Relaxed structures: P63/mmc Cr2AlC(0001) on P42/mnm Ti2N(110)

12 cells of Cr2AlC(0001) on 4 of Ti2N(110), with [5-1-40] along [1-11]; the film is strained by +3.9% and −2.0% in the plane and −0.8% along its normal. The learned potential PET-MAD placed the film on the substrate, for up to three pairs of terminations. DFT then relaxed up to 6 Å on each side of the interface, with the rest of the substrate held and the rest of the film rigid, and the same atoms of each slab alone.

The interface (24 Al, 24 C, 48 Cr, 32 N and 64 Ti atoms), relaxed in r2SCAN+rVV10:
192
Lattice="3.0236 6.9766 0 -9.0707 6.9766 0 0 0 38.4" pbc="T T F"
N -6.049 6.972 6.788
N -3.026 6.972 6.788
N -0.002 6.972 6.788
N 3.021 6.972 6.788
Ti -1.512 1.412 7.007
N -1.513 3.483 6.99
N 1.51 3.483 6.99
Ti -4.535 5.556 7.007
Ti -1.511 5.556 7.007
Ti 1.512 5.556 7.007
Ti -7.559 8.388 7.007
Ti -4.536 8.388 7.007
Ti -1.512 8.388 7.007
N -4.537 10.46 6.99
N -1.513 10.46 6.99
Ti -4.535 12.533 7.007
Ti -3.024 3.485 8.257
Ti 0 3.485 8.257
Ti -6.047 10.462 8.257
Ti -3.024 10.462 8.257
Ti -6.047 6.972 8.948
Ti -3.024 6.972 8.948
Ti 0 6.972 8.948
Ti -6.047 13.949 8.948
N -3.024 3.486 10.339
N -0.001 3.486 10.339
N -6.048 10.463 10.339
N -3.024 10.463 10.339
Ti -1.512 2.065 10.362
Ti -4.536 4.904 10.364
Ti -1.512 4.904 10.364
Ti 1.511 4.904 10.364
N -7.559 6.972 10.37
N -4.535 6.972 10.37
N -1.512 6.972 10.37
N 1.512 6.972 10.37
Ti -7.559 9.042 10.362
Ti -4.536 9.042 10.362
Ti -1.512 9.042 10.362
Ti -4.536 11.881 10.364
Ti 0 0 11.759
Ti -6.047 6.977 11.759
Ti -3.024 6.977 11.759
Ti 0 6.977 11.759
Ti -3.024 3.488 12.409
Ti 0 3.488 12.409
Ti -6.047 10.465 12.409
Ti -3.024 10.465 12.409
N 0 0 13.828
Ti -1.512 1.419 13.828
N -4.535 3.488 13.828
N -1.512 3.488 13.828
N 1.512 3.488 13.828
Ti -4.535 5.558 13.828
Ti -1.512 5.558 13.828
Ti 1.512 5.558 13.828
N -6.047 6.977 13.828
N -3.024 6.977 13.828
N 0 6.977 13.828
Ti -7.559 8.396 13.828
Ti -4.535 8.396 13.828
Ti -1.512 8.396 13.828
N -4.535 10.465 13.828
Ti -4.535 12.534 13.828
Ti -3.021 3.512 15.206
Ti 0.004 3.531 15.247
Ti -6.05 10.502 15.21
Ti -3.025 10.5 15.212
Ti -6.05 6.925 15.901
Ti -3.025 6.926 15.883
Ti 0.015 6.921 15.926
Ti -6.055 13.906 15.922
Ti -4.537 9.008 17.146
Ti -1.505 2.051 17.206
N -3.025 3.459 17.196
Ti -7.536 9.029 17.183
Ti -1.52 9.01 17.184
N -6.042 10.446 17.224
N -3.034 10.466 17.235
N 0.016 3.511 17.328
Ti -4.539 4.865 17.255
Ti -1.515 4.89 17.307
N -4.542 6.928 17.346
Ti -4.538 11.866 17.311
Ti 1.527 4.88 17.365
N -1.516 6.949 17.363
N -7.541 6.975 17.41
N 1.49 6.963 17.478
Ti -3.058 6.9 18.752
Ti -6.019 7.174 18.837
Ti -6.019 13.877 18.849
Ti -0.082 7.319 18.888
Ti -3.105 3.631 19.218
Ti -2.961 9.987 19.213
Ti -0.126 2.852 19.293
Ti -5.886 10.423 19.276
Cr -1.985 5.59 20.941
Cr -4.641 4.469 20.99
Cr -6.918 6.165 21.021
Cr -4.354 7.419 20.995
Cr -1.713 8.487 20.977
Cr -2.2 2.582 21.134
Cr -6.676 9.069 21.091
Cr -0.103 0.959 21.199
Cr 0.253 3.845 21.249
Cr 0.541 6.731 21.187
Cr -4.184 10.283 21.181
Cr -6.401 11.998 21.171
C -2.98 4.234 21.972
C -5.27 6.022 22.022
C -2.721 7.139 21.987
C -5.028 8.869 22.137
C -2.473 10.051 22.062
C -0.469 5.421 22.159
C -7.531 7.681 22.151
C -0.192 8.266 22.161
C -4.776 11.816 22.183
C -0.689 2.504 22.294
C 2.069 6.563 22.295
C -7.245 10.609 22.259
Cr -3.643 5.792 23.07
Cr -3.374 8.676 23.143
Cr -0.883 9.884 23.118
Cr -1.451 4.087 23.195
Cr -1.183 6.948 23.163
Cr -5.914 7.496 23.172
Cr -3.124 11.617 23.174
Cr 0.913 2.254 23.293
Cr 1.127 5.199 23.304
Cr 1.371 8.108 23.315
Cr -5.665 10.414 23.265
Cr -5.384 13.324 23.261
Al -4.522 4.416 25.246
Al -4.264 7.296 25.245
Al 0.001 0.894 25.322
Al -2.307 2.701 25.291
Al 0.218 3.812 25.305
Al -2.043 5.586 25.273
Al -6.778 6.136 25.289
Al 0.459 6.732 25.305
Al -1.762 8.49 25.258
Al -6.527 9.019 25.307
Al -4.001 10.205 25.27
Al -6.294 11.942 25.316
Cr 0.889 2.289 27.353
Cr -1.379 4.033 27.353
Cr 1.141 5.196 27.353
Cr -3.646 5.777 27.353
Cr -1.126 6.94 27.353
Cr -5.914 7.521 27.353
Cr 1.393 8.103 27.353
Cr -3.394 8.684 27.353
Cr -0.875 9.847 27.353
Cr -5.662 10.428 27.353
Cr -3.142 11.591 27.353
Cr -5.41 13.335 27.353
C -0.718 2.492 28.424
C -2.986 4.236 28.424
C -0.466 5.399 28.424
C -5.254 5.98 28.424
C 2.053 6.562 28.424
C -2.734 7.143 28.424
C -7.521 7.724 28.424
C -0.214 8.306 28.424
C -5.002 8.887 28.424
C -2.482 10.05 28.424
C -7.269 10.631 28.424
C -4.75 11.794 28.424
Cr -0.054 0.947 29.472
Cr -2.321 2.691 29.472
Cr 0.198 3.854 29.472
Cr -4.589 4.435 29.472
Cr -2.069 5.598 29.472
Cr -6.857 6.18 29.472
Cr 0.45 6.761 29.472
Cr -4.337 7.342 29.472
Cr -1.817 8.505 29.472
Cr -6.605 9.086 29.472
Cr -4.085 10.249 29.472
Cr -6.353 11.993 29.472
Al 0.869 2.308 31.631
Al -1.398 4.052 31.631
Al 1.121 5.215 31.631
Al -3.666 5.796 31.631
Al -1.146 6.959 31.631
Al -5.934 7.541 31.631
Al 1.373 8.122 31.631
Al -3.414 8.703 31.631
Al -0.894 9.866 31.631
Al -5.682 10.448 31.631
Al -3.162 11.61 31.631
Al -5.43 13.355 31.631

The strained slab of P63/mmc Cr2AlC(0001) alone (24 Al, 24 C and 48 Cr atoms), relaxed in r2SCAN+rVV10:
96
Lattice="3.0236 6.9766 0 -9.0707 6.9766 0 0 0 24" pbc="T T F"
Cr 0.082 0.898 6.773
Cr -2.186 2.643 6.773
Cr 0.334 3.805 6.773
Cr -4.454 4.387 6.773
Cr -1.934 5.55 6.773
Cr -6.721 6.131 6.773
Cr 0.586 6.712 6.773
Cr -4.202 7.294 6.773
Cr -1.682 8.456 6.773
Cr -6.469 9.038 6.773
Cr -3.95 10.201 6.773
Cr -6.217 11.945 6.773
C -0.582 2.443 7.765
C -2.85 4.187 7.765
C -0.33 5.35 7.765
C -5.117 5.931 7.765
C 2.189 6.512 7.765
C -2.598 7.094 7.765
C -7.385 7.675 7.765
C -0.078 8.256 7.765
C -4.865 8.838 7.765
C -2.346 10.001 7.765
C -7.133 10.582 7.765
C -4.614 11.745 7.765
Cr -1.258 3.992 8.848
Cr 1.262 5.155 8.848
Cr -3.526 5.737 8.848
Cr -1.006 6.899 8.848
Cr -5.793 7.481 8.848
Cr 1.514 8.062 8.848
Cr -3.274 8.643 8.848
Cr -8.061 9.225 8.848
Cr -0.754 9.806 8.848
Cr -5.541 10.388 8.848
Cr -3.022 11.55 8.848
Cr -5.289 13.294 8.848
Al 0.124 0.87 10.924
Al -2.143 2.615 10.924
Al 0.376 3.777 10.924
Al -4.411 4.359 10.924
Al -1.891 5.522 10.924
Al -6.679 6.103 10.924
Al 0.628 6.684 10.924
Al -4.159 7.266 10.924
Al -1.639 8.428 10.924
Al -6.427 9.01 10.924
Al -3.907 10.173 10.924
Al -6.175 11.917 10.924
Cr -1.249 3.987 12.993
Cr 1.271 5.15 12.993
Cr -3.517 5.731 12.993
Cr -0.997 6.894 12.993
Cr -5.784 7.476 12.993
Cr 1.523 8.057 12.993
Cr -3.265 8.638 12.993
Cr -8.052 9.22 12.993
Cr -0.745 9.801 12.993
Cr -5.532 10.383 12.993
Cr -3.013 11.545 12.993
Cr -5.28 13.289 12.993
C -0.589 2.446 14.064
C -2.856 4.19 14.064
C -0.337 5.353 14.064
C -5.124 5.935 14.064
C 2.183 6.516 14.064
C -2.604 7.097 14.064
C -7.392 7.679 14.064
C -0.085 8.26 14.064
C -4.872 8.841 14.064
C -2.353 10.004 14.064
C -7.14 10.586 14.064
C -4.62 11.748 14.064
Cr 0.076 0.901 15.112
Cr -2.192 2.646 15.112
Cr 0.328 3.808 15.112
Cr -4.46 4.39 15.112
Cr -1.94 5.553 15.112
Cr -6.727 6.134 15.112
Cr 0.58 6.715 15.112
Cr -4.207 7.297 15.112
Cr -1.688 8.459 15.112
Cr -6.475 9.041 15.112
Cr -3.956 10.204 15.112
Cr -6.223 11.948 15.112
Al -1.269 4.007 17.271
Al 1.251 5.169 17.271
Al -3.536 5.751 17.271
Al -1.017 6.914 17.271
Al -5.804 7.495 17.271
Al 1.503 8.076 17.271
Al -3.284 8.658 17.271
Al -8.072 9.239 17.271
Al -0.765 9.82 17.271
Al -5.552 10.402 17.271
Al -3.032 11.565 17.271
Al -5.3 13.309 17.271

The interface (24 Al, 24 C, 48 Cr, 32 N and 64 Ti atoms), relaxed in r2SCAN+rVV10:
192
Lattice="3.0236 6.9766 0 -9.0707 6.9766 0 0 0 40.32" pbc="T T F"
Ti -6.047 6.96 7.445
Ti -3.023 6.96 7.445
Ti 0 6.96 7.445
Ti -6.047 13.937 7.445
N -3.024 3.478 8.72
N 0 3.478 8.72
N -7.559 6.969 8.735
N -4.535 6.969 8.735
N -1.512 6.969 8.735
N 1.512 6.969 8.735
N -6.047 10.454 8.72
N -3.024 10.454 8.72
Ti -1.512 2.092 8.814
Ti -4.534 4.868 8.817
Ti -1.511 4.868 8.817
Ti 1.513 4.868 8.817
Ti -7.559 9.069 8.814
Ti -4.535 9.069 8.814
Ti -1.512 9.069 8.814
Ti -4.534 11.845 8.817
Ti -6.047 6.971 10.176
Ti -3.024 6.971 10.176
Ti 0 6.971 10.176
Ti -6.047 13.948 10.176
Ti -3.024 3.485 10.847
Ti 0 3.485 10.847
Ti -6.047 10.462 10.847
Ti -3.024 10.462 10.847
Ti -1.512 1.411 12.245
Ti -4.535 5.558 12.245
Ti -1.512 5.558 12.245
Ti 1.512 5.558 12.245
N -6.047 6.974 12.241
N -3.024 6.974 12.241
N 0 6.974 12.241
N 3.024 6.974 12.241
Ti -7.559 8.388 12.245
Ti -4.535 8.388 12.245
Ti -1.512 8.388 12.245
Ti -4.535 12.534 12.245
N -1.512 3.483 12.254
N -7.559 10.46 12.254
N -4.535 10.46 12.254
N -1.512 10.46 12.254
Ti -3.024 3.488 13.652
Ti 0 3.488 13.652
Ti -6.047 10.465 13.652
Ti -3.024 10.465 13.652
Ti 0 0 14.302
Ti -6.047 6.977 14.302
Ti -3.024 6.977 14.302
Ti 0 6.977 14.302
Ti -1.5 2.065 15.696
N -3.016 3.488 15.685
N -0.005 3.496 15.706
Ti -4.54 4.908 15.676
Ti -1.522 4.916 15.71
Ti 1.504 4.915 15.706
Ti -7.553 9.045 15.702
Ti -4.524 9.039 15.713
Ti -1.506 9.047 15.672
N -6.043 10.462 15.706
N -3.031 10.469 15.686
Ti -4.55 11.892 15.705
N -7.548 6.986 15.751
N -4.545 6.964 15.751
N -1.502 6.991 15.754
N 1.5 6.974 15.756
Ti 0.002 0.01 17.129
Ti -3.025 6.979 17.137
Ti -6.049 6.961 17.165
Ti -0.001 7.008 17.169
Ti -3.046 3.438 17.733
Ti -2.998 10.505 17.732
Ti 0.023 3.497 17.756
Ti -6.074 10.457 17.754
N -4.536 3.493 19.069
N -1.557 3.517 19.089
N -4.491 10.45 19.09
N -0.007 0.004 19.166
N 1.515 3.495 19.174
N -3.026 6.984 19.181
Ti -4.589 8.36 19.241
Ti -1.464 5.603 19.258
Ti -4.569 12.58 19.329
Ti -1.481 1.386 19.411
N -6.077 6.966 19.386
N 0.03 6.995 19.4
Ti -7.568 8.348 19.438
Ti 1.525 5.618 19.471
Ti -4.517 5.684 19.57
Ti -1.529 8.282 19.576
Ti -3.087 3.578 20.443
Ti -2.973 10.395 20.449
Ti -0.063 3.411 20.451
Ti -5.973 10.561 20.458
Cr -1.905 5.923 22.202
Cr -6.602 6.632 22.179
Cr 0.606 7.226 22.173
Cr -4.12 7.902 22.221
Cr 0.12 1.474 22.281
Cr -4.407 4.839 22.33
Cr -1.599 9.041 22.3
Cr -6.183 12.405 22.286
Cr 0.456 4.356 22.426
Cr -6.458 9.498 22.398
Cr -2.055 3.102 22.46
Cr -3.988 10.739 22.484
C -5.029 6.471 23.249
C 2.222 7.027 23.232
C -2.529 7.579 23.194
C -0.305 5.899 23.283
C -7.349 8.113 23.309
C -0.02 8.723 23.344
C -4.56 12.34 23.326
C -2.796 4.679 23.384
C -4.825 9.302 23.402
C -2.312 10.519 23.421
C -7.044 11.098 23.441
C -0.467 2.944 23.461
Cr -3.449 6.271 24.341
Cr -0.979 7.391 24.342
Cr -1.448 1.519 24.414
Cr -1.191 4.55 24.447
Cr -5.986 5.147 24.41
Cr 1.318 5.731 24.401
Cr -8.268 6.835 24.36
Cr -5.726 7.926 24.386
Cr -3.198 9.11 24.423
Cr 1.089 2.721 24.475
Cr -3.727 3.331 24.456
Cr -5.482 10.923 24.482
Al 0.172 1.351 26.497
Al -2.074 3.113 26.49
Al 0.448 4.304 26.491
Al -4.342 4.898 26.478
Al -1.848 6.051 26.482
Al -6.644 6.616 26.485
Al 0.658 7.189 26.483
Al -4.109 7.748 26.48
Al -1.582 8.909 26.491
Al -6.345 9.49 26.501
Al -3.818 10.683 26.488
Al -6.126 12.452 26.491
Cr -1.446 1.59 28.554
Cr 1.073 2.753 28.554
Cr -3.714 3.334 28.554
Cr -1.194 4.497 28.554
Cr -5.982 5.079 28.554
Cr 1.325 5.66 28.554
Cr -3.462 6.241 28.554
Cr -8.249 6.823 28.554
Cr -0.943 7.404 28.554
Cr -5.73 7.986 28.554
Cr -3.21 9.148 28.554
Cr -5.478 10.893 28.554
C -0.534 2.956 29.625
C -2.802 4.7 29.625
C -0.282 5.863 29.625
C -5.069 6.444 29.625
C 2.237 7.026 29.625
C -2.55 7.607 29.625
C -7.337 8.189 29.625
C -0.03 8.77 29.625
C -4.818 9.351 29.625
C -2.298 10.514 29.625
C -7.085 11.096 29.625
C -4.566 12.258 29.625
Cr 0.13 1.411 30.672
Cr -2.137 3.156 30.672
Cr 0.382 4.318 30.672
Cr -4.405 4.9 30.672
Cr -1.885 6.062 30.672
Cr -6.673 6.644 30.672
Cr 0.634 7.225 30.672
Cr -4.153 7.807 30.672
Cr -1.633 8.969 30.672
Cr -6.421 9.551 30.672
Cr -3.901 10.713 30.672
Cr -6.169 12.458 30.672
Al -1.466 1.61 32.831
Al 1.053 2.772 32.831
Al -3.734 3.354 32.831
Al -1.214 4.517 32.831
Al -6.001 5.098 32.831
Al 1.306 5.679 32.831
Al -3.482 6.261 32.831
Al -8.269 6.842 32.831
Al -0.962 7.423 32.831
Al -5.75 8.005 32.831
Al -3.23 9.168 32.831
Al -5.497 10.912 32.831

The interface (24 Al, 24 C, 48 Cr, 32 N and 64 Ti atoms), relaxed in r2SCAN+rVV10:
192
Lattice="3.0236 6.9766 0 -9.0707 6.9766 0 0 0 38.4" pbc="T T F"
N -6.049 6.972 6.692
N -3.026 6.972 6.692
N -0.002 6.972 6.692
N 3.021 6.972 6.692
Ti -1.512 1.412 6.911
N -1.513 3.483 6.894
N 1.51 3.483 6.894
Ti -4.535 5.556 6.911
Ti -1.511 5.556 6.911
Ti 1.512 5.556 6.911
Ti -7.559 8.388 6.911
Ti -4.536 8.388 6.911
Ti -1.512 8.388 6.911
N -4.537 10.46 6.894
N -1.513 10.46 6.894
Ti -4.535 12.533 6.911
Ti -3.024 3.485 8.161
Ti 0 3.485 8.161
Ti -6.047 10.462 8.161
Ti -3.024 10.462 8.161
Ti -6.047 6.972 8.852
Ti -3.024 6.972 8.852
Ti 0 6.972 8.852
Ti -6.047 13.949 8.852
N -3.024 3.486 10.243
N -0.001 3.486 10.243
N -6.048 10.463 10.243
N -3.024 10.463 10.243
Ti -1.512 2.065 10.266
Ti -4.536 4.904 10.268
Ti -1.512 4.904 10.268
Ti 1.511 4.904 10.268
N -7.559 6.972 10.274
N -4.535 6.972 10.274
N -1.512 6.972 10.274
N 1.512 6.972 10.274
Ti -7.559 9.042 10.266
Ti -4.536 9.042 10.266
Ti -1.512 9.042 10.266
Ti -4.536 11.881 10.268
Ti 0 0 11.662
Ti -6.047 6.977 11.662
Ti -3.024 6.977 11.662
Ti 0 6.977 11.662
Ti -3.024 3.488 12.313
Ti 0 3.488 12.313
Ti -6.047 10.465 12.313
Ti -3.024 10.465 12.313
N 0 0 13.732
Ti -1.512 1.419 13.732
N -4.535 3.488 13.732
N -1.512 3.488 13.732
N 1.512 3.488 13.732
Ti -4.535 5.558 13.732
Ti -1.512 5.558 13.732
Ti 1.512 5.558 13.732
N -6.047 6.977 13.732
N -3.024 6.977 13.732
N 0 6.977 13.732
Ti -7.559 8.396 13.732
Ti -4.535 8.396 13.732
Ti -1.512 8.396 13.732
N -4.535 10.465 13.732
Ti -4.535 12.534 13.732
Ti -3.023 3.49 15.132
Ti -0.006 3.471 15.13
Ti -6.045 10.45 15.102
Ti -3.018 10.464 15.135
Ti 0.016 0.041 15.812
Ti -6.056 6.947 15.822
Ti -3.03 6.974 15.809
Ti 0.006 7.016 15.797
Ti 1.522 4.94 17.039
Ti -1.512 4.951 17.109
Ti -4.535 9.009 17.097
N -6.051 10.454 17.091
Ti -1.493 2.123 17.186
N -3.014 3.511 17.174
N 0.011 3.517 17.175
Ti -4.55 4.882 17.185
Ti -1.495 9.045 17.151
Ti -7.565 9.057 17.216
N -3.026 10.442 17.187
Ti -4.537 11.858 17.173
N -4.535 6.947 17.332
N -7.571 6.966 17.316
N -1.504 7.002 17.315
N 1.52 7.019 17.263
Ti -3.017 6.915 18.725
Ti -6.079 7.051 18.678
Ti 0.064 7.063 18.661
Ti -6.072 13.764 18.652
Ti 0.161 4.1 19.119
Ti -6.067 10.449 19.082
Ti -2.977 3.567 19.215
Ti -3.179 10.04 19.174
Al -7.618 8.557 20.835
Al -4.663 12.5 20.959
Al -0.475 6.085 21.21
Al 2.045 7.251 21.193
Al -0.269 8.826 21.246
Al -0.892 3.143 21.278
Al 1.816 4.409 21.282
Al -2.946 5.22 21.302
Al -5.145 6.717 21.284
Al -2.745 7.956 21.308
Al -4.911 9.524 21.317
Al -2.11 10.816 21.407
Cr -0.032 1.691 23.245
Cr -2.355 3.441 23.306
Cr 0.2 4.607 23.288
Cr -6.838 6.911 23.288
Cr 0.472 7.492 23.324
Cr -6.58 9.81 23.289
Cr -4.03 11.004 23.301
Cr -6.315 12.73 23.275
Cr -4.551 5.203 23.387
Cr -2.038 6.359 23.362
Cr -4.31 8.082 23.369
Cr -1.785 9.219 23.391
C -1.625 1.886 24.34
C 0.881 3.049 24.324
C 1.155 5.946 24.349
C -8.435 7.121 24.328
C -5.658 11.183 24.328
C -3.909 3.633 24.422
C -1.388 4.786 24.368
C -6.175 5.396 24.375
C -3.64 6.551 24.432
C -1.11 7.69 24.424
C -5.929 8.275 24.362
C -3.399 9.457 24.396
Cr -0.708 3.241 25.403
Cr 1.81 4.401 25.4
Cr -0.438 6.132 25.437
Cr 2.075 7.316 25.407
Cr -7.53 8.485 25.403
Cr -0.182 9.057 25.45
Cr -5.009 9.655 25.427
Cr -4.752 12.55 25.414
Cr -2.968 4.985 25.458
Cr -5.267 6.749 25.454
Cr -2.724 7.901 25.476
Cr -2.49 10.812 25.458
Al -0.066 1.713 27.506
Al -2.333 3.458 27.506
Al 0.186 4.62 27.506
Al -4.601 5.202 27.506
Al -2.082 6.364 27.506
Al -6.869 6.946 27.506
Al 0.438 7.527 27.506
Al -4.349 8.109 27.506
Al -1.83 9.271 27.506
Al -6.617 9.853 27.506
Al -4.097 11.015 27.506
Al -6.365 12.76 27.506
Cr -0.723 3.259 29.601
Cr 1.797 4.421 29.601
Cr -2.99 5.003 29.601
Cr -0.471 6.166 29.601
Cr -5.258 6.747 29.601
Cr 2.049 7.328 29.601
Cr -2.738 7.91 29.601
Cr -7.526 8.491 29.601
Cr -0.219 9.072 29.601
Cr -5.006 9.654 29.601
Cr -2.486 10.817 29.601
Cr -4.754 12.561 29.601
C -1.64 1.894 30.686
C 0.879 3.057 30.686
C -3.908 3.638 30.686
C -1.388 4.801 30.686
C -6.176 5.383 30.686
C 1.131 5.964 30.686
C -3.656 6.545 30.686
C -8.443 7.127 30.686
C -1.136 7.708 30.686
C -5.923 8.29 30.686
C -3.404 9.452 30.686
C -5.671 11.196 30.686
Cr -0.033 1.688 31.68
Cr -2.3 3.433 31.68
Cr 0.219 4.595 31.68
Cr -4.568 5.177 31.68
Cr -2.048 6.34 31.68
Cr -6.836 6.921 31.68
Cr 0.471 7.502 31.68
Cr -4.316 8.084 31.68
Cr -1.796 9.246 31.68
Cr -6.584 9.828 31.68
Cr -4.064 10.991 31.68
Cr -6.332 12.735 31.68

The strained slab of P63/mmc Cr2AlC(0001) alone (24 Al, 24 C and 48 Cr atoms), relaxed in r2SCAN+rVV10:
96
Lattice="3.0236 6.9766 0 -9.0707 6.9766 0 0 0 24" pbc="T T F"
Al -0.675 3.222 6.845
Al 1.845 4.385 6.845
Al -2.942 4.964 6.844
Al -0.422 6.127 6.844
Al -5.21 6.711 6.845
Al 2.098 7.29 6.844
Al -2.691 7.873 6.845
Al -7.477 8.453 6.844
Al -0.171 9.036 6.845
Al -4.957 9.616 6.844
Al -2.438 10.778 6.844
Al -4.706 12.525 6.846
Cr -0.024 1.678 8.908
Cr -2.292 3.422 8.91
Cr 0.228 4.585 8.91
Cr -4.559 5.166 8.908
Cr -2.04 6.329 8.908
Cr -6.827 6.911 8.91
Cr 0.48 7.492 8.908
Cr -4.308 8.073 8.91
Cr -1.788 9.236 8.91
Cr -6.575 9.817 8.908
Cr -4.056 10.98 8.908
Cr -6.323 12.724 8.91
C -1.624 1.875 9.97
C 0.896 3.038 9.97
C -3.891 3.62 9.97
C -1.372 4.782 9.97
C -6.159 5.364 9.97
C 1.148 5.945 9.97
C -3.639 6.526 9.969
C -8.427 7.108 9.97
C -1.12 7.689 9.969
C -5.907 8.271 9.97
C -3.388 9.434 9.97
C -5.655 11.178 9.97
Cr -0.702 3.234 11.031
Cr 1.818 4.397 11.031
Cr -2.97 4.979 11.031
Cr -0.45 6.142 11.031
Cr -5.237 6.722 11.031
Cr 2.07 7.305 11.031
Cr -2.717 7.885 11.031
Cr -7.505 8.467 11.031
Cr -0.198 9.048 11.031
Cr -4.985 9.63 11.031
Cr -2.466 10.793 11.031
Cr -4.733 12.536 11.031
Al -0.057 1.701 13.1
Al -2.325 3.445 13.1
Al 0.195 4.608 13.1
Al -4.592 5.189 13.1
Al -2.073 6.352 13.1
Al -6.86 6.934 13.1
Al 0.447 7.515 13.1
Al -4.34 8.097 13.1
Al -1.821 9.259 13.1
Al -6.608 9.841 13.1
Al -4.088 11.003 13.1
Al -6.356 12.748 13.1
Cr -0.714 3.247 15.195
Cr 1.806 4.409 15.195
Cr -2.982 4.991 15.195
Cr -0.462 6.154 15.195
Cr -5.249 6.735 15.195
Cr 2.058 7.316 15.195
Cr -2.729 7.898 15.195
Cr -7.517 8.479 15.195
Cr -0.21 9.06 15.195
Cr -4.997 9.642 15.195
Cr -2.478 10.805 15.195
Cr -4.745 12.549 15.195
C -1.631 1.882 16.281
C 0.888 3.045 16.281
C -3.899 3.626 16.281
C -1.379 4.789 16.281
C -6.167 5.37 16.281
C 1.14 5.952 16.281
C -3.647 6.533 16.281
C -8.434 7.115 16.281
C -1.127 7.696 16.281
C -5.915 8.277 16.281
C -3.395 9.44 16.281
C -5.663 11.184 16.281
Cr -0.024 1.676 17.274
Cr -2.291 3.421 17.274
Cr 0.228 4.583 17.274
Cr -4.559 5.165 17.274
Cr -2.04 6.327 17.274
Cr -6.827 6.909 17.274
Cr 0.48 7.49 17.274
Cr -4.307 8.072 17.274
Cr -1.788 9.234 17.274
Cr -6.575 9.816 17.274
Cr -4.055 10.979 17.274
Cr -6.323 12.723 17.274
